Relaxed structures: P61 In2Se3(10-10) on Pmn21 Ag3PS4(100)

1 cell of In2Se3(10-10) on 3 of Ag3PS4(100), with [1-210] along [010]; the film is strained by +0.8% and −4.8% in the plane and +2.6% along its normal. The learned potential PET-MAD placed the film on the substrate, for up to three pairs of terminations. DFT then relaxed up to 6 Å on each side of the interface, with the rest of the substrate held and the rest of the film rigid, and the same atoms of each slab alone.

The interface (54 Ag, 48 In, 18 P, 72 S and 72 Se atoms), relaxed in r2SCAN+rVV10:
264
Lattice="0 6.8547 0 -19.4661 0 0 0 0 64" pbc="T T F"
S -17.16 4.721 7.447
S -10.672 4.721 7.447
S -4.183 4.721 7.447
Ag -16.828 2.482 8.062
Ag -10.339 2.482 8.062
Ag -3.85 2.482 8.062
S -14.209 5.432 8.78
S -7.72 5.432 8.78
S -1.231 5.432 8.78
P -16.23 5.496 9.07
P -9.741 5.496 9.07
P -3.252 5.496 9.07
S -17.081 0.536 9.328
S -10.592 0.536 9.328
S -4.103 0.536 9.328
Ag -13.18 0.552 9.748
Ag -6.692 0.552 9.748
Ag -0.203 0.552 9.748
Ag -15.918 2.122 10.911
Ag -9.43 2.122 10.911
Ag -2.941 2.122 10.911
S -16.779 4.559 10.852
S -10.29 4.559 10.852
S -3.801 4.559 10.852
Ag -19.328 4.883 11.021
Ag -12.839 4.883 11.021
Ag -6.35 4.883 11.021
S -13.479 2.406 11.335
S -6.99 2.406 11.335
S -0.501 2.406 11.335
P -19.299 1.339 12.989
S -17.26 1.321 12.989
P -12.811 1.339 12.989
S -10.771 1.321 12.989
P -6.322 1.339 12.989
S -4.282 1.321 12.989
Ag -16.243 5.852 12.989
Ag -9.754 5.852 12.989
Ag -3.265 5.852 12.989
S -13.677 6.331 12.989
S -7.188 6.331 12.989
S -0.699 6.331 12.989
S -13.446 2.363 14.664
S -6.957 2.363 14.664
S -0.468 2.363 14.664
Ag -19.129 4.81 14.676
Ag -12.64 4.81 14.676
Ag -6.152 4.81 14.676
Ag -15.885 2.045 15.081
Ag -9.396 2.045 15.081
Ag -2.907 2.045 15.081
S -16.69 4.492 15.092
S -10.201 4.492 15.092
S -3.712 4.492 15.092
S -16.921 0.523 16.767
S -10.432 0.523 16.767
S -3.943 0.523 16.767
Ag -12.999 1.003 16.767
Ag -6.51 1.003 16.767
Ag -0.021 1.003 16.767
P -16.055 5.516 16.767
S -14.015 5.534 16.767
P -9.566 5.516 16.767
S -7.527 5.534 16.767
P -3.078 5.516 16.767
S -1.038 5.534 16.767
S -16.69 4.492 18.442
S -10.201 4.492 18.442
S -3.712 4.492 18.442
Ag -15.885 2.045 18.454
Ag -9.396 2.045 18.454
Ag -2.907 2.045 18.454
S -13.446 2.363 18.871
S -6.957 2.363 18.871
S -0.468 2.363 18.871
Ag -19.129 4.81 18.859
Ag -12.64 4.81 18.859
Ag -6.152 4.81 18.859
P -19.299 1.339 20.546
S -17.26 1.321 20.546
P -12.811 1.339 20.546
S -10.771 1.321 20.546
P -6.322 1.339 20.546
S -4.282 1.321 20.546
Ag -16.243 5.852 20.546
Ag -9.754 5.852 20.546
Ag -3.265 5.852 20.546
S -13.677 6.331 20.546
S -7.188 6.331 20.546
S -0.699 6.331 20.546
S -13.446 2.363 22.221
S -6.957 2.363 22.221
S -0.468 2.363 22.221
Ag -19.129 4.81 22.233
Ag -12.64 4.81 22.233
Ag -6.152 4.81 22.233
Ag -15.885 2.045 22.638
Ag -9.396 2.045 22.638
Ag -2.907 2.045 22.638
S -16.69 4.492 22.649
S -10.201 4.492 22.649
S -3.712 4.492 22.649
Ag -6.31 0.746 24.118
Ag -19.358 0.941 24.283
Ag -13.057 0.926 24.314
P -9.583 5.506 24.322
S -7.556 5.469 24.313
P -2.995 5.5 24.335
S -0.956 5.478 24.346
S -16.809 0.553 24.415
S -10.436 0.555 24.416
S -3.788 0.551 24.415
S -14.012 5.425 24.389
P -16.061 5.481 24.351
Ag -9.014 2.237 25.625
S -6.54 2.586 25.888
S -16.81 4.44 25.981
S -10.261 4.484 25.992
S -3.596 4.499 26.04
S -0.52 2.213 26.416
Ag -3.037 1.922 26.489
Ag -16.088 2.018 26.466
S -13.518 2.217 26.476
Ag -5.924 5.202 26.479
Ag -19.294 4.714 26.589
Ag -12.735 4.698 26.58
Ag -9.768 6.661 27.245
Ag -16.505 6.254 27.628
S -7.33 6.745 27.731
P -6.491 1.779 27.77
Ag -3.398 6.151 28.044
S -13.903 6.212 28.221
P -13.155 1.277 28.291
P -0.014 1.385 28.256
S -0.781 6.259 28.298
S -11.065 1.464 28.503
S -4.577 1.55 28.51
S -17.454 1.42 28.598
S -7.702 3.122 28.816
Ag -3.001 3.425 29.323
S -14.136 2.299 29.726
Ag -12.884 4.474 29.683
S -0.806 2.426 29.78
Se -10.338 4.672 30.16
Ag -0.621 5.403 30.557
In -10.177 0.33 30.668
In -6.858 4.61 30.741
Se -4.307 5.198 30.669
Se -7.571 0.329 30.866
Se -16.572 1.636 32.468
Se -13.446 4.543 32.529
Se -4.074 1.495 32.632
In -10.687 3.866 32.644
Se -11.337 1.321 32.705
In -14.055 1.973 32.687
Se -0.643 4.047 32.669
In -3.23 3.979 32.784
In -6.695 1.51 33.002
Se -7.776 3.817 33.031
Se -17.21 5.143 34.723
Se -10.549 5.38 34.808
In -16.458 0.769 34.87
Se -1.024 0.912 34.876
In -0.585 5.182 35.041
In -13.198 5.416 34.978
Se -6.728 6.821 34.995
In -3.826 0.46 35.095
Se -13.825 1.035 35.214
Se -3.491 4.752 35.228
Se -10.04 1.514 36.603
Se -7.266 4.154 36.809
Se -14.041 3.913 36.874
In -7.206 1.532 36.977
In -9.896 4.051 36.955
In -0.172 1.743 37.148
In -16.922 4.239 37.122
Se -4.317 1.866 37.235
Se -17 1.619 37.292
Se -0.315 4.279 37.489
Se -13.27 1.008 38.832
In -10.433 0.59 39.008
Se -4.013 4.896 39.005
In -13.688 5.32 39.038
Se -0.762 0.346 39.245
In -3.39 0.543 39.225
Se -10.802 4.888 39.2
In -6.643 5.071 39.165
Se -16.53 5.662 39.255
Se -7.55 0.592 39.387
Se -17.255 1.761 41.116
Se -6.766 3.558 41.241
In -13.134 1.819 41.281
Se -10.514 1.995 41.251
In -16.39 4.151 41.331
Se -1.052 4.325 41.297
In -0.673 1.767 41.481
In -3.944 3.905 41.464
Se -13.759 4.316 41.492
Se -3.516 1.365 41.668
Se -10.04 4.941 43.005
Se -7.266 0.727 43.211
Se -14.041 0.486 43.276
In -9.896 0.624 43.357
In -7.206 4.96 43.379
In -16.922 0.812 43.524
In -0.172 5.171 43.55
Se -4.317 5.293 43.637
Se -17 5.047 43.694
Se -0.315 0.852 43.891
Se -13.27 4.436 45.234
Se -4.013 1.469 45.407
In -13.688 1.893 45.44
In -10.433 4.018 45.41
Se -10.802 1.461 45.603
In -6.643 1.644 45.567
Se -0.762 3.774 45.648
In -3.39 3.97 45.627
Se -16.53 2.235 45.657
Se -7.55 4.019 45.789
Se -17.255 5.188 47.518
Se -6.766 0.13 47.643
In -16.39 0.724 47.733
Se -1.052 0.898 47.699
In -13.134 5.246 47.683
Se -10.514 5.423 47.653
In -3.944 0.477 47.866
Se -13.759 0.889 47.894
In -0.673 5.195 47.883
Se -3.516 4.793 48.07
Se -10.04 1.514 49.407
Se -7.266 4.154 49.613
Se -14.041 3.913 49.678
In -7.206 1.532 49.781
In -9.896 4.051 49.759
In -16.922 4.239 49.926
In -0.172 1.743 49.953
Se -4.317 1.866 50.039
Se -17 1.619 50.096
Se -0.315 4.279 50.294
Se -4.093 4.755 51.635
Se -13.339 1.076 51.719
In -13.462 5.367 51.762
In -10.477 0.779 51.9
In -3.48 0.373 51.958
Se -10.705 4.988 51.979
In -6.788 5.092 51.998
Se -16.531 5.75 51.97
Se -0.838 0.365 52.052
Se -7.428 0.7 52.203
Se -17.486 1.946 53.488
In -4.514 3.559 53.935
In -16.178 4.109 53.867
In -12.979 1.755 54.237
In -0.796 1.988 54.152
Se -13.654 4.356 54.192
Se -10.445 1.617 54.311
Se -3.538 1.231 54.439
Se -6.923 4.04 54.351
Se -1.653 4.458 54.357
In -16.699 0.83 55.689
In -19.419 5.545 55.789
Se -16.988 5.025 56.24
Se -14.327 1.155 56.398
Se -19.432 1.125 56.56

The strained slab of P61 In2Se3(10-10) alone (48 In and 72 Se atoms), relaxed in r2SCAN+rVV10:
120
Lattice="0 6.8547 0 -19.4661 0 0 0 0 40.32" pbc="T T F"
Se -9.676 4.662 7.059
Se -4.617 4.589 7.206
Se -7.257 0.753 7.368
In -9.684 0.244 7.834
In -6.977 4.952 7.932
Se -11.395 1.339 9.238
Se -13.275 4.542 9.156
Se -16.687 1.733 9.262
Se -0.723 4.206 9.279
Se -3.909 1.439 9.42
In -3.257 4.055 9.369
In -10.515 3.793 9.465
In -6.438 1.671 9.745
In -14.286 2.243 9.682
Se -7.752 3.834 10.137
Se -17.146 5.06 11.402
Se -10.572 5.419 11.547
Se -6.814 0.024 11.633
In -16.54 0.678 11.611
Se -0.95 0.799 11.623
In -13.217 5.397 11.642
In -0.744 4.992 11.704
In -3.701 0.433 11.848
Se -3.609 4.711 11.89
Se -13.844 1.021 11.961
Se -10.034 1.513 13.311
Se -7.26 4.154 13.516
Se -14.035 3.913 13.581
In -7.2 1.532 13.684
In -9.89 4.05 13.662
In -16.917 4.239 13.829
In -0.167 1.743 13.856
Se -4.312 1.866 13.942
Se -16.994 1.619 13.999
Se -0.31 4.279 14.197
Se -13.264 1.008 15.54
In -10.428 0.59 15.715
Se -4.007 4.896 15.712
In -13.683 5.32 15.745
In -3.385 0.542 15.932
Se -10.797 4.888 15.908
In -6.637 5.07 15.872
Se -0.757 0.346 15.953
Se -16.525 5.662 15.962
Se -7.544 0.592 16.094
Se -17.25 1.76 17.823
Se -6.76 3.557 17.948
In -13.129 1.818 17.988
Se -10.508 1.995 17.959
In -16.384 4.151 18.038
Se -1.046 4.325 18.005
In -0.668 1.767 18.188
In -3.938 3.904 18.171
Se -13.754 4.316 18.199
Se -3.51 1.365 18.375
Se -10.034 4.941 19.713
Se -7.26 0.726 19.918
Se -14.035 0.485 19.983
In -9.89 0.623 20.064
In -7.2 4.959 20.087
In -16.917 0.811 20.231
In -0.167 5.17 20.258
Se -4.312 5.293 20.344
Se -16.994 5.046 20.402
Se -0.31 0.851 20.599
Se -13.264 4.435 21.942
Se -4.007 1.468 22.114
In -13.683 1.892 22.147
In -10.428 4.017 22.117
Se -10.797 1.46 22.31
In -6.637 1.643 22.274
In -3.385 3.969 22.334
Se -16.525 2.235 22.364
Se -0.757 3.773 22.355
Se -7.544 4.019 22.496
Se -17.25 5.187 24.226
Se -6.76 0.13 24.35
In -16.384 0.724 24.44
Se -1.046 0.897 24.407
In -13.129 5.245 24.39
Se -10.508 5.422 24.361
In -3.938 0.477 24.573
Se -13.754 0.889 24.601
In -0.668 5.194 24.59
Se -3.51 4.792 24.777
Se -10.034 1.513 26.115
Se -7.26 4.154 26.32
Se -14.035 3.913 26.385
In -7.2 1.532 26.489
In -9.89 4.05 26.466
In -16.917 4.239 26.633
In -0.167 1.743 26.66
Se -4.312 1.866 26.746
Se -16.994 1.619 26.804
Se -0.31 4.279 27.001
Se -4.088 4.755 28.343
Se -13.333 1.075 28.426
In -13.457 5.366 28.469
In -10.472 0.779 28.607
In -3.475 0.372 28.666
Se -10.7 4.987 28.686
In -6.783 5.092 28.705
Se -16.526 5.75 28.677
Se -0.833 0.365 28.759
Se -7.423 0.7 28.91
Se -17.48 1.946 30.196
In -4.509 3.558 30.642
In -16.172 4.108 30.574
In -12.974 1.755 30.944
In -0.791 1.988 30.859
Se -13.648 4.356 30.899
Se -10.44 1.616 31.019
Se -3.533 1.23 31.147
Se -6.918 4.04 31.058
Se -1.648 4.457 31.064
In -16.694 0.83 32.397
In -19.414 5.545 32.496
Se -16.982 5.024 32.947
Se -14.322 1.155 33.105
Se -19.427 1.125 33.268

The interface (54 Ag, 48 In, 18 P, 72 S and 72 Se atoms), relaxed in r2SCAN+rVV10:
264
Lattice="0 6.8547 0 -19.4661 0 0 0 0 64" pbc="T T F"
S -17.16 4.721 7.718
S -10.672 4.721 7.718
S -4.183 4.721 7.718
Ag -16.828 2.482 8.333
Ag -10.339 2.482 8.333
Ag -3.85 2.482 8.333
S -14.209 5.432 9.051
S -7.72 5.432 9.051
S -1.231 5.432 9.051
P -16.23 5.496 9.341
P -9.741 5.496 9.341
P -3.252 5.496 9.341
S -17.081 0.536 9.599
S -10.592 0.536 9.599
S -4.103 0.536 9.599
Ag -13.18 0.552 10.019
Ag -6.692 0.552 10.019
Ag -0.203 0.552 10.019
S -16.779 4.559 11.123
S -10.29 4.559 11.123
S -3.801 4.559 11.123
Ag -15.918 2.122 11.182
Ag -9.43 2.122 11.182
Ag -2.941 2.122 11.182
Ag -19.328 4.883 11.291
Ag -12.839 4.883 11.291
Ag -6.35 4.883 11.291
S -13.479 2.406 11.606
S -6.99 2.406 11.606
S -0.501 2.406 11.606
P -19.299 1.339 13.26
S -17.26 1.321 13.26
P -12.811 1.339 13.26
S -10.771 1.321 13.26
P -6.322 1.339 13.26
S -4.282 1.321 13.26
Ag -16.243 5.852 13.26
Ag -9.754 5.852 13.26
Ag -3.265 5.852 13.26
S -13.677 6.331 13.26
S -7.188 6.331 13.26
S -0.699 6.331 13.26
S -13.446 2.363 14.935
S -6.957 2.363 14.935
S -0.468 2.363 14.935
Ag -19.129 4.81 14.947
Ag -12.64 4.81 14.947
Ag -6.152 4.81 14.947
Ag -15.885 2.045 15.352
Ag -9.396 2.045 15.352
Ag -2.907 2.045 15.352
S -16.69 4.492 15.363
S -10.201 4.492 15.363
S -3.712 4.492 15.363
S -16.921 0.523 17.038
S -10.432 0.523 17.038
S -3.943 0.523 17.038
Ag -12.999 1.003 17.038
Ag -6.51 1.003 17.038
Ag -0.021 1.003 17.038
P -16.055 5.516 17.038
S -14.015 5.534 17.038
P -9.566 5.516 17.038
S -7.527 5.534 17.038
P -3.078 5.516 17.038
S -1.038 5.534 17.038
Ag -15.885 2.045 18.725
Ag -9.396 2.045 18.725
Ag -2.907 2.045 18.725
S -16.69 4.492 18.713
S -10.201 4.492 18.713
S -3.712 4.492 18.713
S -13.446 2.363 19.142
S -6.957 2.363 19.142
S -0.468 2.363 19.142
Ag -19.129 4.81 19.13
Ag -12.64 4.81 19.13
Ag -6.152 4.81 19.13
P -19.299 1.339 20.817
S -17.26 1.321 20.817
P -12.811 1.339 20.817
S -10.771 1.321 20.817
P -6.322 1.339 20.817
S -4.282 1.321 20.817
Ag -16.243 5.852 20.817
Ag -9.754 5.852 20.817
Ag -3.265 5.852 20.817
S -13.677 6.331 20.817
S -7.188 6.331 20.817
S -0.699 6.331 20.817
S -13.446 2.363 22.492
S -6.957 2.363 22.492
S -0.468 2.363 22.492
Ag -19.129 4.81 22.504
Ag -12.64 4.81 22.504
Ag -6.152 4.81 22.504
Ag -15.885 2.045 22.909
Ag -9.396 2.045 22.909
Ag -2.907 2.045 22.909
S -16.69 4.492 22.92
S -10.201 4.492 22.92
S -3.712 4.492 22.92
Ag -12.895 0.878 24.502
S -3.899 0.575 24.635
Ag -6.447 0.929 24.562
Ag -19.403 0.964 24.565
P -16.033 5.5 24.598
S -13.99 5.452 24.629
P -9.569 5.492 24.607
S -7.528 5.477 24.615
P -3.073 5.533 24.587
S -1.03 5.539 24.574
S -16.83 0.55 24.668
S -10.345 0.551 24.701
S -10.26 4.432 26.276
S -16.72 4.474 26.263
S -3.74 4.53 26.265
Ag -2.882 2.108 26.421
Ag -16.017 2.034 26.621
S -13.454 2.214 26.637
S -7.018 2.264 26.632
S -0.359 2.457 26.572
Ag -9.508 1.833 26.808
Ag -12.703 4.716 26.791
Ag -6.252 4.739 26.764
Ag -19.133 4.949 26.756
Ag -8.872 5.781 27.777
Ag -3.426 6.462 27.809
Ag -16.333 6.307 27.922
S -0.851 6.513 28.243
P -13.065 1.233 28.407
P -19.394 1.518 28.37
P -6.313 1.521 28.461
S -13.805 6.165 28.466
S -4.275 1.745 28.672
S -6.728 6.344 28.682
S -11.035 1.156 28.776
S -17.389 1.491 28.794
Ag -11.094 5.718 29.649
S -14.165 2.294 29.825
Ag -19.334 4.819 29.762
S -0.93 2.536 29.85
S -7.202 2.605 29.9
Se -10.418 3.623 30.888
Ag -5.146 3.384 31.06
In -12.877 3.305 31.725
Se -13.832 5.771 31.878
Se -6.797 5.751 31.964
Se -18.84 6.14 31.983
Se -16.863 2.925 32.129
Se -2.893 3.976 32.169
In -0.198 3.634 32.391
In -9.206 5.309 32.385
In -16.427 5.471 32.586
Se -6.326 2.615 33.84
Se -10.383 0.016 34.01
Se -3.558 6.83 34.054
In -6.203 0.048 34.172
Se -13.223 2.416 34.162
In -3.407 2.588 34.246
In -13.213 6.596 34.317
In -15.888 2.155 34.36
Se -0.512 2.112 34.48
Se -15.98 6.525 34.94
Se -9.511 3.013 36.036
Se -0.242 5.973 36.212
In -6.628 3.502 36.257
In -9.923 5.564 36.263
In -19.078 3.472 36.443
Se -16.432 3.615 36.432
In -2.888 5.845 36.353
Se -7.102 6.054 36.437
Se -12.739 5.202 36.462
Se -3.781 3.474 36.672
Se -13.492 2.267 38.327
Se -3.003 0.47 38.452
Se -6.751 2.033 38.462
In -9.371 2.209 38.492
Se -16.755 6.557 38.508
In -12.627 6.731 38.542
In -0.181 0.123 38.675
In -16.376 2.261 38.692
Se -9.996 6.566 38.703
Se -19.219 2.663 38.879
Se -6.277 5.942 40.217
Se -3.503 3.301 40.422
Se -10.278 3.542 40.487
In -6.133 3.405 40.568
In -3.443 5.923 40.59
In -13.159 3.216 40.735
Se -0.554 5.589 40.848
In -15.875 5.712 40.761
Se -13.237 5.836 40.905
Se -16.018 3.176 41.103
Se -9.507 6.447 42.446
In -6.67 0.01 42.621
Se -0.25 2.559 42.618
In -9.925 2.135 42.651
In -19.093 0.058 42.838
In -2.88 2.385 42.778
Se -7.039 2.567 42.814
Se -16.466 0.254 42.859
Se -12.768 1.793 42.868
Se -3.787 0.009 43
Se -13.492 5.695 44.729
Se -16.755 3.13 44.91
In -12.627 3.304 44.944
Se -3.003 3.898 44.854
Se -6.751 5.46 44.864
In -9.371 5.637 44.894
Se -9.996 3.139 45.105
In -0.181 3.551 45.077
In -16.376 5.688 45.094
Se -19.219 6.09 45.281
Se -6.277 2.514 46.619
Se -3.503 6.729 46.824
Se -10.278 0.115 46.889
In -3.443 2.496 46.992
In -6.133 6.832 46.97
In -13.159 6.643 47.137
In -15.875 2.285 47.164
Se -0.554 2.162 47.25
Se -13.237 2.409 47.307
Se -16.018 6.603 47.505
Se -9.507 3.02 48.848
In -6.67 3.438 49.023
Se -0.25 5.987 49.02
In -9.925 5.562 49.053
In -19.093 3.485 49.24
In -2.88 5.812 49.18
Se -7.039 5.994 49.216
Se -16.466 3.682 49.261
Se -12.768 5.22 49.27
Se -3.787 3.436 49.402
Se -2.986 0.511 51.221
In -9.393 2.15 51.242
Se -13.468 2.255 51.221
Se -6.739 2.069 51.266
Se -16.805 6.521 51.428
In -12.67 6.681 51.391
In -0.142 0.145 51.464
In -16.289 2.232 51.508
Se -10.011 6.514 51.514
Se -19.212 2.7 51.697
Se -6.244 6.082 52.749
Se -3.666 3.293 53.172
Se -10.156 3.492 53.228
In -6.404 3.604 53.319
In -3.502 5.911 53.311
In -13.149 3.12 53.708
In -15.92 5.676 53.725
Se -13.274 5.78 53.739
Se -0.664 5.79 53.745
Se -16.012 3.086 53.95
In -6.729 0.265 55.112
In -10.023 1.745 55.175
In -2.801 2.111 55.238
In -18.882 0.591 55.275
Se -7.144 2.796 55.601
Se -9.038 6.32 55.81
Se -4.065 6.786 55.792
Se -12.441 2.076 55.926
Se -16.609 6.749 55.959
Se -0.592 2.601 56.296

The strained slab of P61 In2Se3(10-10) alone (48 In and 72 Se atoms), relaxed in r2SCAN+rVV10:
120
Lattice="0 6.8547 0 -19.4661 0 0 0 0 38.4" pbc="T T F"
Se -10.802 3.124 6.752
Se -18.586 5.985 6.986
Se -7.118 5.556 7.182
Se -15.758 2.947 7.321
Se -13.669 6.093 7.287
Se -2.757 3.705 7.357
In -13.137 3.509 7.759
In -9.505 5.014 7.795
In -16.228 5.531 7.871
In -0.374 4.088 8.071
Se -6.473 2.496 9.129
In -6.338 6.725 9.321
Se -3.635 6.784 9.345
Se -10.34 0.016 9.376
In -3.803 2.566 9.375
Se -19.038 2.197 9.626
In -16.066 2.169 9.813
In -13.152 6.82 9.776
Se -13.274 2.511 10.165
Se -15.982 6.505 10.284
Se -9.526 3.01 11.391
Se -0.323 5.981 11.524
In -6.711 3.438 11.57
In -9.95 5.572 11.611
In -2.988 5.837 11.683
Se -7.073 6.004 11.697
In -18.952 3.552 11.827
Se -12.749 5.246 11.824
Se -3.775 3.402 11.851
Se -16.338 3.74 11.908
Se -13.496 2.262 13.679
Se -3.007 0.465 13.804
Se -6.755 2.028 13.814
In -9.375 2.205 13.843
Se -16.759 6.553 13.86
In -12.63 6.726 13.893
In -0.185 0.118 14.026
In -16.38 2.256 14.043
Se -10 6.561 14.054
Se -19.223 2.658 14.231
Se -6.28 5.937 15.568
Se -3.506 3.296 15.773
Se -10.282 3.537 15.838
In -6.137 3.4 15.919
In -3.447 5.918 15.942
In -13.163 3.211 16.086
In -15.879 5.707 16.113
Se -0.558 5.584 16.2
Se -13.241 5.831 16.257
Se -16.022 3.171 16.454
Se -9.511 6.442 17.797
In -6.674 0.005 17.972
In -9.929 2.13 18.003
Se -0.253 2.554 17.969
In -2.884 2.38 18.13
In -19.097 0.053 18.19
Se -16.469 0.249 18.21
Se -12.771 1.788 18.219
Se -7.043 2.562 18.165
Se -3.791 0.004 18.351
Se -13.496 5.69 20.081
Se -3.007 3.893 20.206
Se -6.755 5.455 20.216
In -9.375 5.632 20.245
Se -16.759 3.125 20.262
In -12.63 3.299 20.295
In -0.185 3.546 20.428
In -16.38 5.683 20.445
Se -10 3.134 20.456
Se -19.223 6.085 20.633
Se -6.28 2.509 21.97
Se -10.282 0.11 22.241
Se -3.506 6.724 22.175
In -3.447 2.491 22.344
In -6.137 6.827 22.321
In -15.879 2.28 22.515
In -13.163 6.638 22.488
Se -0.558 2.157 22.602
Se -13.241 2.404 22.659
Se -16.022 6.599 22.856
Se -9.511 3.015 24.199
In -6.674 3.433 24.375
In -9.929 5.558 24.405
Se -0.253 5.982 24.372
In -2.884 5.807 24.532
In -19.097 3.481 24.592
Se -16.469 3.677 24.612
Se -12.771 5.215 24.621
Se -7.043 5.989 24.567
Se -3.791 3.431 24.753
Se -2.99 0.506 26.572
In -9.396 2.145 26.594
Se -6.743 2.064 26.618
Se -13.471 2.25 26.572
In -12.674 6.676 26.742
In -0.146 0.14 26.816
Se -16.808 6.516 26.779
In -16.293 2.227 26.86
Se -10.015 6.509 26.866
Se -19.216 2.695 27.048
Se -6.247 6.077 28.1
Se -3.67 3.288 28.523
Se -10.159 3.487 28.58
In -6.408 3.599 28.671
In -3.506 5.906 28.662
In -13.153 3.115 29.06
In -15.924 5.671 29.077
Se -13.278 5.775 29.09
Se -0.668 5.785 29.097
Se -16.015 3.081 29.301
In -6.733 0.26 30.463
In -10.027 1.74 30.526
In -18.886 0.586 30.626
In -2.804 2.106 30.59
Se -7.148 2.791 30.952
Se -4.069 6.781 31.143
Se -9.042 6.316 31.162
Se -12.445 2.071 31.278
Se -16.613 6.744 31.31
Se -0.596 2.596 31.648
